Relaxed surfaces of FeIr2Zn2 (I4/mmm)

Miller indices refer to the conventional cell with roughly a = 3.0 Å, c = 15.6 Å. A slab's termination, or an adsorbate's site, needn't be the most stable one. Unless it was free, the lattice is the bulk crystal's, which may come from another functional.

A (001) slab (2 Fe, 4 Ir and 4 Zn atoms), relaxed in r2SCAN:
10
Lattice="3.0258 0 0 0 3.0258 0 0 0 27.6155" pbc="T T F"
Zn 1.513 1.513 7.236
Ir 0 0 8.645
Fe 1.513 1.513 10.13
Ir 0 0 11.605
Zn 1.513 1.513 13.095
Zn 0 0 14.521
Ir 1.513 1.513 16.011
Fe 0 0 17.485
Ir 1.513 1.513 18.971
Zn 0 0 20.379
